Relaxed point defects in In4As3P (Pmm2)

Each is one defect in a periodic cell, named by the atoms that it adds and removes. Nearby atoms may have rearranged, and its site needn't be the most stable one. Unless it was free, the lattice is the bulk crystal's, which may come from another functional.

Cd in place of one In atom (As18CdIn23P6, charge -1), relaxed in r2SCAN+rVV10:
48
Lattice="0 8.5309 -6.0316 0 8.5309 6.0316 12.7926 0 0" pbc="T T T"
As 6.388 8.55 -4.501
As 2.116 8.555 -4.517
As 10.661 8.554 -4.516
In 2.091 6.373 -3.03
In 6.388 6.358 -3.022
In 10.686 6.373 -3.03
In 2.135 10.745 -3.033
In 6.39 10.734 -3.018
In 10.644 10.746 -3.034
As 4.25 2.184 -1.507
As 8.529 2.184 -1.507
As 12.785 2.21 -1.491
As 12.784 6.338 -1.489
As 4.247 6.367 -1.505
As 8.529 6.367 -1.507
As 4.26 10.695 -1.482
As 8.519 10.696 -1.482
As 12.785 10.707 -1.501
As 4.257 14.917 -1.48
As 8.519 14.919 -1.48
As 12.784 14.904 -1.499
In 12.786 8.512 -0.058
In 4.254 0.029 -0.007
In 8.522 0.03 -0.005
In 4.255 8.521 -0.005
In 8.522 8.521 -0.008
In 4.243 4.274 0.1
In 8.535 4.275 0.1
Cd 12.784 4.271 0.149
In 4.25 12.804 0.087
In 8.528 12.806 0.086
In 12.786 12.804 0.08
P 2.141 4.275 1.525
P 6.388 4.277 1.514
P 10.636 4.277 1.525
As 2.115 8.528 1.515
As 6.389 8.532 1.531
As 10.661 8.528 1.513
P 2.124 12.806 1.521
P 6.389 12.809 1.516
P 10.654 12.806 1.519
In 2.133 6.336 2.999
In 6.389 6.348 3.017
In 10.643 6.338 2.999
In 2.092 10.708 3.003
In 6.39 10.725 3.006
In 10.686 10.707 3
In 12.785 8.566 5.976

Cd in place of one In atom (As18CdIn23P6, charge +1), relaxed in r2SCAN+rVV10:
48
Lattice="0 8.5309 -6.0316 0 8.5309 6.0316 12.7926 0 0" pbc="T T T"
In 8.524 8.537 -6.02
As 2.102 8.3 -4.586
As 6.365 8.509 -4.52
As 10.628 8.585 -4.442
In 2.105 6.18 -3.059
Cd 2.644 10.233 -3.052
In 10.617 10.838 -3.088
In 6.377 6.35 -3.015
In 10.675 6.358 -3.009
In 6.482 10.642 -2.991
As 0.184 11.173 -1.939
As 4.236 14.827 -1.572
As 8.533 2.153 -1.514
As 12.782 2.252 -1.478
As 0.028 6.346 -1.46
As 4.209 6.351 -1.467
As 8.512 6.411 -1.516
As 8.595 10.739 -1.462
As 4.464 10.615 -1.349
In 0.191 8.679 -0.251
In 4.557 4.168 -0.109
In 12.726 0.135 0.043
In 8.44 4.288 -0.005
In 8.607 8.559 -0.015
In 12.786 12.945 0.039
In 4.246 16.937 -0.033
In 4.385 8.467 0.099
In 4.287 12.784 0.075
In 8.544 12.853 0.09
In 12.665 4.259 0.219
As 10.828 8.67 1.375
P 10.48 4.369 1.479
As 2.156 8.447 1.499
P 2.129 12.688 1.455
P 6.405 12.816 1.526
P 10.684 12.829 1.499
P 6.406 4.217 1.575
As 6.519 8.484 1.574
P 1.485 3.87 2.22
In 10.663 6.466 2.907
In 6.423 6.32 3.037
In 2.08 10.641 2.974
In 6.412 10.706 2.978
In 10.674 10.753 2.987
In 1.985 6.268 3.08
As 8.567 6.411 4.518
As 4.227 10.577 4.497
As 12.677 6.55 4.576
